Relaxed structures: P4/nmm BiOCl(001) on F-43m GaP(100)

2 cells of BiOCl(001) on 2 of GaP(100), with [1-10] along [001]; the film is strained by −1.3% and −1.3% in the plane and +2.1% along its normal. The learned potential PET-MAD placed the film on the substrate, for up to three pairs of terminations. DFT then relaxed up to 6 Å on each side of the interface, with the rest of the substrate held and the rest of the film rigid, and the same atoms of each slab alone.

The interface (12 Bi, 12 Cl, 14 Ga, 12 O and 14 P atoms), relaxed in r2SCAN+rVV10:
64
Lattice="3.8427 3.8427 0 -3.8427 3.8427 0 0 0 53.76" pbc="T T F"
Ga 1.922 1.923 7.182
P -1.916 3.591 7.313
P 1.925 4.096 7.313
Ga -3.838 3.842 8.759
Ga 0.003 3.841 8.76
P 0.007 1.92 10.145
P -0.002 5.763 10.143
Ga -1.92 1.922 11.492
Ga -1.917 5.763 11.499
P -1.921 3.843 12.853
P 1.921 3.843 12.853
Ga 0 0 14.211
Ga 0 3.843 14.211
P 0 1.921 15.57
P 0 5.764 15.57
Ga -1.921 1.921 16.928
Ga 1.921 1.921 16.928
P -1.921 3.843 18.287
P 1.921 3.843 18.287
Ga 0 3.843 19.644
Ga 0 0 19.653
P 0.001 1.928 21.006
P 0.001 5.758 21.006
Ga -1.921 1.922 22.384
Ga -1.92 5.764 22.384
P -2.174 3.843 23.813
P 2.176 3.844 23.812
Ga 0.001 3.843 24.115
Cl 0.002 1.98 26.317
Cl 0.003 5.712 26.317
Bi -1.916 3.847 27.658
Bi 1.923 3.847 27.659
O 0.004 0.004 28.929
O -1.917 1.926 28.927
O 1.925 1.925 28.927
O 0.002 3.846 28.927
Bi 0.004 1.923 30.199
Bi 0.004 5.77 30.199
Cl -1.917 3.847 31.557
Cl 1.926 3.847 31.557
Cl 0.004 1.926 33.792
Cl 0.004 5.769 33.792
Bi -1.917 3.848 35.15
Bi 1.926 3.848 35.15
O 0.004 0.006 36.428
O -1.917 1.926 36.427
O 1.926 1.926 36.427
O 0.004 3.848 36.428
Bi 0.004 1.927 37.705
Bi 0.004 5.769 37.705
Cl -1.917 3.847 39.062
Cl 1.926 3.847 39.062
Cl 0.004 1.926 41.298
Cl 0.004 5.769 41.298
Bi -1.919 3.852 42.659
Bi 1.924 3.852 42.659
O 0.002 0.008 43.928
O -1.919 1.929 43.928
O 1.924 1.929 43.928
O 0.002 3.851 43.928
Bi 0 1.927 45.201
Bi 0 5.77 45.201
Cl -1.919 3.852 46.602
Cl 1.924 3.852 46.602

The strained slab of P4/nmm BiOCl(001) alone (12 Bi, 12 Cl and 12 O atoms), relaxed in r2SCAN+rVV10:
36
Lattice="3.8427 3.8427 0 -3.8427 3.8427 0 0 0 33.6" pbc="T T F"
Cl 0.01 1.929 6.628
Cl 0.01 5.773 6.626
Bi -1.915 3.849 8.028
Bi 1.928 3.849 8.028
O 0.008 0.008 9.301
O -1.913 1.931 9.301
O 1.931 1.931 9.299
O 0.008 3.851 9.3
Bi 0.01 1.931 10.57
Bi 0.008 5.774 10.57
Cl -1.91 3.847 11.929
Cl 1.932 3.847 11.929
Cl 0.011 1.926 14.165
Cl 0.011 5.769 14.165
Bi -1.91 3.848 15.522
Bi 1.933 3.848 15.522
O -1.91 1.926 16.799
O -3.832 3.848 16.8
O 0.011 3.848 16.8
O -1.91 5.768 16.799
Bi 0.011 1.926 18.077
Bi 0.011 5.769 18.077
Cl -1.91 3.847 19.434
Cl 1.932 3.847 19.434
Cl 0.011 1.926 21.67
Cl 0.011 5.769 21.67
Bi -1.912 3.852 23.031
Bi 1.93 3.852 23.031
O -1.912 1.929 24.3
O -3.833 3.851 24.3
O 0.009 3.851 24.3
O -1.912 5.771 24.3
Bi 0.006 1.927 25.574
Bi 0.006 5.77 25.574
Cl -1.912 3.851 26.974
Cl 1.931 3.851 26.974

The interface (12 Bi, 12 Cl, 14 Ga, 12 O and 14 P atoms), relaxed in r2SCAN+rVV10:
64
Lattice="3.8427 3.8427 0 -3.8427 3.8427 0 0 0 56" pbc="T T F"
P -1.919 3.831 6.878
Ga -3.376 3.841 8.571
Ga -0.467 3.842 8.575
P 0.002 1.92 9.853
P 0 5.765 9.853
Ga 1.923 1.947 11.233
Ga 1.922 5.737 11.232
P -1.922 3.842 12.575
P 1.921 3.842 12.602
Ga 0 0 13.942
Ga 0 3.843 13.942
P 0 1.921 15.3
P 0 5.764 15.3
Ga -1.921 1.921 16.659
Ga 1.921 1.921 16.659
P -1.921 3.843 18.018
P 1.921 3.843 18.018
Ga 0 0 19.376
Ga 0 3.843 19.376
P 0.001 1.921 20.734
P 0.001 5.764 20.725
Ga -1.906 5.763 22.085
Ga 1.908 5.764 22.085
P -1.919 3.842 23.46
P 1.923 3.842 23.46
Ga 0.003 0.466 24.745
Ga 0.003 3.376 24.744
P -0.002 1.921 26.413
Cl -1.882 3.842 28.827
Cl 1.961 3.836 28.826
Bi 0.042 1.917 30.188
Bi 0.041 5.76 30.21
O -1.88 1.917 31.468
O -3.802 3.839 31.468
O 0.041 3.839 31.468
O -1.88 5.76 31.468
Bi -1.881 3.838 32.738
Bi 1.962 3.839 32.738
Cl 0.041 1.917 34.094
Cl 0.041 5.76 34.094
Cl -1.88 3.839 36.33
Cl 1.962 3.839 36.33
Bi 0.041 1.918 37.687
Bi 0.041 5.761 37.687
O -1.881 1.918 38.965
O -3.802 3.839 38.964
O 0.041 3.838 38.964
O -1.881 5.761 38.965
Bi -1.88 3.839 40.242
Bi 1.962 3.839 40.242
Cl 0.041 1.917 41.599
Cl 0.041 5.76 41.599
Cl -1.88 3.839 43.835
Cl 1.962 3.839 43.835
Bi 0.039 1.922 45.196
Bi 0.039 5.765 45.196
O -1.882 1.921 46.465
O -3.804 3.842 46.465
O 0.039 3.842 46.465
O -1.882 5.764 46.465
Bi -1.885 3.84 47.738
Bi 1.958 3.84 47.738
Cl 0.04 1.922 49.139
Cl 0.039 5.764 49.139
